Relaxed structures from a DFT study of BuPO3H2 adsorbed on bare monoclinic WO3(001)

They can include metastable forms and reference structures, such as a clean host or a free molecule. Learned potentials proposed many of the starting structures, and made any amorphous part.

A slab (C4H11O99PW32), relaxed in r2SCAN+rVV10 with the first 64 atoms held:
147
Lattice="10.4162 0 0 -0.0416 10.4161 0 0 0 40" pbc="T T F"
O 4.424 1.112 5
O 9.318 1.441 5.007
O 9.612 6.32 5
O 4.089 6.649 5.007
W 4.149 1.048 6.661
W 9.277 1.123 6.662
O 8.126 4.812 6.746
O 2.88 4.854 6.699
W 4.048 6.331 6.662
W 9.336 6.256 6.661
O 2.897 10.02 6.746
O 8.067 10.062 6.699
O 2.665 2.281 6.782
O 5.561 5.127 6.781
O 7.852 7.489 6.782
O 0.332 10.335 6.781
O 7.856 2.3 7.171
O 0.109 2.528 7.24
O 5.28 2.561 7.194
O 0.368 5.108 7.168
O 2.628 7.508 7.171
O 5.297 7.737 7.24
O 0.051 7.769 7.194
O 5.555 10.316 7.168
W 1.564 3.659 7.407
W 6.673 3.763 7.408
W 6.751 8.867 7.407
W 1.444 8.971 7.408
O 9.296 0.739 8.964
O 3.805 1.02 8.976
O 4.067 5.947 8.964
O 8.992 6.228 8.976
O 1.916 3.687 9.095
O 6.723 4.072 9.104
O 7.103 8.895 9.095
O 1.494 9.28 9.104
W 4.215 0.994 10.665
W 9.344 1.102 10.664
O 0.459 2.131 10.727
O 5.624 2.179 10.667
O 8.207 2.538 10.728
O 0.05 4.708 10.725
W 9.402 6.202 10.665
W 4.115 6.31 10.664
O 5.646 7.339 10.727
O 0.395 7.387 10.667
O 2.978 7.746 10.728
O 5.237 9.916 10.725
O 3.039 2.491 11.233
O 5.211 4.751 11.222
O 2.626 5.152 11.223
O 8.226 7.699 11.233
O -0.018 9.959 11.222
O 7.813 10.36 11.223
W 1.601 3.622 11.293
W 6.707 3.693 11.293
O 7.883 5.107 11.284
W 6.788 8.83 11.293
W 1.478 8.902 11.293
O 2.654 10.315 11.284
O 4.554 1.029 12.857
O 9.432 1.367 12.868
O 9.741 6.237 12.857
O 4.203 6.575 12.868
O 6.741 3.243 12.974
O 1.202 3.586 12.988
O 1.514 8.453 12.975
O 6.388 8.802 12.988
W 9.476 0.912 14.548
O 3.063 4.716 14.541
W 4.247 6.116 14.545
W 9.331 6.195 14.545
W 4.155 0.985 14.566
O 2.732 2.133 14.635
O 8.325 4.663 14.585
O 5.751 5.076 14.597
O 7.901 7.338 14.584
O 3.099 9.876 14.615
O 8.259 9.922 14.559
O 0.521 10.287 14.604
O 7.979 2.078 15.117
O 5.311 2.49 15.132
O 0.478 5.127 15.105
O 2.745 7.282 15.12
O 0.063 7.695 15.114
O 5.684 10.327 15.121
O 0.141 2.438 15.179
W 6.836 3.503 15.169
W 1.536 3.629 15.171
O 5.322 7.645 15.178
W 1.598 8.705 15.161
W 6.729 8.823 15.172
O 9.473 0.541 16.738
O 4.258 5.704 16.707
O 8.969 6.138 16.715
O 3.882 0.926 16.783
O 1.932 3.652 16.864
O 6.922 3.906 16.864
O 7.164 8.776 16.861
O 1.633 9.083 16.857
W 9.507 0.881 18.43
W 4.27 6.084 18.39
W 9.291 6.234 18.408
W 4.148 1.052 18.51
O 5.361 2.463 18.483
O 5.63 10.227 18.539
O 0.132 2.387 18.59
O 2.767 7.244 18.579
O 0.081 7.613 18.567
O 5.342 7.569 18.558
O 7.991 2.052 18.654
O 0.373 5.062 18.665
O 2.697 2.126 18.935
O 5.64 5.018 19.04
O 3.066 9.898 19.024
O 0.417 10.213 19.029
W 6.877 3.499 19.107
W 1.553 3.669 19.134
O 8.304 4.724 19.096
O 3.06 4.782 19.131
O 7.929 7.293 19.058
W 1.663 8.695 19.098
W 6.736 8.872 19.104
O 8.252 9.965 19.124
O 4.533 1.122 20.591
O 6.746 3.201 20.787
O 1.265 3.595 20.803
O 1.572 8.37 20.759
O 6.365 8.841 20.776
H 9.677 1.609 21.037
H 1.732 1.072 21.124
H 9.585 10.358 21.674
C 9.642 0.998 21.952
H 5.269 9.363 21.973
P 4.496 0.925 22.082
H 6.131 2.318 22.092
C 1.737 0.841 22.193
H 1.753 10.17 22.274
H 8.699 1.234 22.449
O 4.586 9.844 22.501
O 5.687 1.71 22.733
H 2.952 2.566 22.704
C 0.434 1.334 22.819
C 2.976 1.478 22.824
H 0.482 2.416 22.965
H 0.313 0.884 23.809
H 3.044 1.268 23.896

A slab (C4H11O99PW32), relaxed in r2SCAN+rVV10 with the first 64 atoms held:
147
Lattice="10.4162 0 0 -0.0416 10.4161 0 0 0 40" pbc="T T F"
O 4.424 1.112 5
O 9.318 1.441 5.007
O 9.612 6.32 5
O 4.089 6.649 5.007
W 4.149 1.048 6.661
W 9.277 1.123 6.662
O 8.126 4.812 6.746
O 2.88 4.854 6.699
W 4.048 6.331 6.662
W 9.336 6.256 6.661
O 2.897 10.02 6.746
O 8.067 10.062 6.699
O 2.665 2.281 6.782
O 5.561 5.127 6.781
O 7.852 7.489 6.782
O 0.332 10.335 6.781
O 7.856 2.3 7.171
O 0.109 2.528 7.24
O 5.28 2.561 7.194
O 0.368 5.108 7.168
O 2.628 7.508 7.171
O 5.297 7.737 7.24
O 0.051 7.769 7.194
O 5.555 10.316 7.168
W 1.564 3.659 7.407
W 6.673 3.763 7.408
W 6.751 8.867 7.407
W 1.444 8.971 7.408
O 9.296 0.739 8.964
O 3.805 1.02 8.976
O 4.067 5.947 8.964
O 8.992 6.228 8.976
O 1.916 3.687 9.095
O 6.723 4.072 9.104
O 7.103 8.895 9.095
O 1.494 9.28 9.104
W 4.215 0.994 10.665
W 9.344 1.102 10.664
O 0.459 2.131 10.727
O 5.624 2.179 10.667
O 8.207 2.538 10.728
O 0.05 4.708 10.725
W 9.402 6.202 10.665
W 4.115 6.31 10.664
O 5.646 7.339 10.727
O 0.395 7.387 10.667
O 2.978 7.746 10.728
O 5.237 9.916 10.725
O 3.039 2.491 11.233
O 5.211 4.751 11.222
O 2.626 5.152 11.223
O 8.226 7.699 11.233
O -0.018 9.959 11.222
O 7.813 10.36 11.223
W 1.601 3.622 11.293
W 6.707 3.693 11.293
O 7.883 5.107 11.284
W 6.788 8.83 11.293
W 1.478 8.902 11.293
O 2.654 10.315 11.284
O 4.554 1.029 12.857
O 9.432 1.367 12.868
O 9.741 6.237 12.857
O 4.203 6.575 12.868
O 6.745 3.244 12.975
O 1.2 3.593 12.988
O 1.515 8.453 12.975
O 6.388 8.795 12.988
W 9.477 0.906 14.545
W 4.144 0.992 14.545
W 4.247 6.119 14.547
O 8.251 9.923 14.541
O 2.712 2.13 14.581
O 3.072 4.714 14.555
O 8.33 4.669 14.62
O 5.751 5.08 14.602
W 9.343 6.197 14.566
O 7.917 7.34 14.632
O 3.099 9.873 14.593
O 0.523 10.285 14.594
O 7.973 2.073 15.12
O 5.292 2.491 15.109
O 0.498 5.121 15.12
O 2.749 7.286 15.124
O 0.081 7.702 15.127
O 5.666 10.338 15.106
O 0.135 2.437 15.183
W 6.83 3.498 15.161
W 1.54 3.617 15.171
O 5.324 7.648 15.175
W 1.609 8.714 15.172
W 6.72 8.838 15.169
O 9.489 0.487 16.702
O 3.788 0.942 16.719
O 4.256 5.741 16.734
O 9.08 6.141 16.786
O 1.986 3.573 16.857
O 6.863 3.87 16.859
O 7.112 8.851 16.862
O 1.684 9.121 16.867
W 9.545 0.821 18.394
W 4.163 0.993 18.404
W 4.321 6.029 18.434
O 0.481 7.327 18.442
O 5.66 2.056 18.517
O 0.18 4.664 18.537
W 9.401 6.224 18.505
O 0.521 2.014 18.609
O 8.365 2.311 18.582
O 5.681 7.253 18.651
O 3.125 7.533 18.651
O 5.303 9.922 18.664
O 8.253 7.614 18.941
O 5.379 4.645 19.032
O 0.144 9.865 19.046
O 3.108 2.357 19.059
W 6.946 3.454 19.095
W 1.577 3.608 19.103
O 2.808 5.026 19.076
O 8.03 4.95 19.052
W 1.708 8.672 19.108
W 6.775 8.835 19.134
O 2.815 10.19 19.134
O 7.994 10.265 19.076
O 9.819 6.223 20.583
O 6.896 3.092 20.75
O 1.255 3.546 20.784
O 1.617 8.32 20.78
O 6.544 8.752 20.812
H 6.985 6.225 21.113
H 4.511 6.753 21.051
H 4.465 5.086 21.686
H 0.158 4.071 21.993
C 4.485 6.142 21.966
P 9.766 6.052 22.076
H 0.99 7.44 22.083
C 6.998 5.985 22.18
H 7.056 4.897 22.251
O 9.892 4.559 22.515
H 3.548 6.379 22.472
O 0.535 6.844 22.727
H 8.225 7.704 22.681
C 5.702 6.475 22.821
C 8.243 6.617 22.805
H 5.752 7.556 22.971
H 5.592 6.02 23.811
H 8.306 6.412 23.879

A slab (C4H11O99PW32), relaxed in r2SCAN+rVV10 with the first 64 atoms held:
147
Lattice="10.4162 0 0 -0.0416 10.4161 0 0 0 40" pbc="T T F"
O 4.424 1.112 5
O 9.318 1.441 5.007
O 9.612 6.32 5
O 4.089 6.649 5.007
W 4.149 1.048 6.661
W 9.277 1.123 6.662
O 8.126 4.812 6.746
O 2.88 4.854 6.699
W 4.048 6.331 6.662
W 9.336 6.256 6.661
O 2.897 10.02 6.746
O 8.067 10.062 6.699
O 2.665 2.281 6.782
O 5.561 5.127 6.781
O 7.852 7.489 6.782
O 0.332 10.335 6.781
O 7.856 2.3 7.171
O 0.109 2.528 7.24
O 5.28 2.561 7.194
O 0.368 5.108 7.168
O 2.628 7.508 7.171
O 5.297 7.737 7.24
O 0.051 7.769 7.194
O 5.555 10.316 7.168
W 1.564 3.659 7.407
W 6.673 3.763 7.408
W 6.751 8.867 7.407
W 1.444 8.971 7.408
O 9.296 0.739 8.964
O 3.805 1.02 8.976
O 4.067 5.947 8.964
O 8.992 6.228 8.976
O 1.916 3.687 9.095
O 6.723 4.072 9.104
O 7.103 8.895 9.095
O 1.494 9.28 9.104
W 4.215 0.994 10.665
W 9.344 1.102 10.664
O 0.459 2.131 10.727
O 5.624 2.179 10.667
O 8.207 2.538 10.728
O 0.05 4.708 10.725
W 9.402 6.202 10.665
W 4.115 6.31 10.664
O 5.646 7.339 10.727
O 0.395 7.387 10.667
O 2.978 7.746 10.728
O 5.237 9.916 10.725
O 3.039 2.491 11.233
O 5.211 4.751 11.222
O 2.626 5.152 11.223
O 8.226 7.699 11.233
O -0.018 9.959 11.222
O 7.813 10.36 11.223
W 1.601 3.622 11.293
W 6.707 3.693 11.293
O 7.883 5.107 11.284
W 6.788 8.83 11.293
W 1.478 8.902 11.293
O 2.654 10.315 11.284
O 4.554 1.029 12.857
O 9.432 1.367 12.868
O 9.741 6.237 12.857
O 4.203 6.575 12.868
O 6.739 3.244 12.975
O 1.206 3.596 12.988
O 1.509 8.454 12.976
O 6.393 8.81 12.989
W 4.141 0.988 14.548
O 3.073 4.716 14.549
W 4.249 6.128 14.546
W 9.326 6.202 14.546
W 9.481 0.927 14.567
O 2.719 2.131 14.615
O 8.319 4.674 14.599
O 5.75 5.085 14.585
O 7.902 7.35 14.597
O 3.096 9.871 14.597
O 8.253 9.938 14.594
O 0.518 10.292 14.614
O 7.971 2.099 15.128
O 5.291 2.492 15.119
O 0.482 5.139 15.112
O 2.734 7.276 15.115
O 0.06 7.705 15.126
O 5.308 7.661 15.149
O 5.669 10.34 15.123
O 0.143 2.458 15.176
W 6.816 3.509 15.165
W 1.544 3.645 15.172
W 1.597 8.707 15.165
W 6.72 8.839 15.174
O 3.827 0.914 16.747
O 4.298 5.747 16.725
O 8.987 6.136 16.717
O 9.506 0.601 16.759
O 1.979 3.655 16.858
O 6.841 3.921 16.861
O 7.082 8.761 16.875
O 1.681 9.089 16.86
W 4.168 0.982 18.436
W 4.325 6.032 18.428
W 9.361 6.202 18.399
W 9.587 0.874 18.489
O 0.566 2.087 18.522
O 8.32 2.387 18.465
O 0.447 7.261 18.504
O 5.665 2.051 18.552
O 3.136 7.531 18.599
O 0.137 4.72 18.677
O 5.691 7.239 18.746
O 5.297 9.896 18.74
O 7.957 10.229 18.923
O 3.114 2.373 19.039
O 5.379 4.645 19.047
O 8.31 7.578 19.027
O 0.173 9.84 18.969
W 6.962 3.462 19.073
W 1.595 3.618 19.137
O 8.044 4.996 19.119
O 2.824 5.053 19.098
W 1.711 8.659 19.105
W 6.791 8.831 19.148
O 2.809 10.187 19.142
O 9.48 1.3 20.557
O 6.957 3.075 20.743
O 1.326 3.502 20.805
O 1.635 8.28 20.754
O 6.71 8.823 20.86
H 1.625 0.974 21.246
H 4.166 1.406 21.26
H 8.162 9.383 21.77
P 9.287 0.845 21.981
H 7.603 2.191 21.981
H 4.13 10.194 21.975
O 9.011 9.722 22.134
C 4.133 0.846 22.204
C 1.609 0.681 22.3
H 1.568 10.006 22.321
O 8.055 1.574 22.613
H 5.038 1.105 22.756
C 0.324 1.213 22.94
C 2.869 1.212 22.976
H 0.353 2.307 22.989
H 2.801 2.301 23.066
H 0.178 0.837 23.956
H 2.932 0.815 23.995
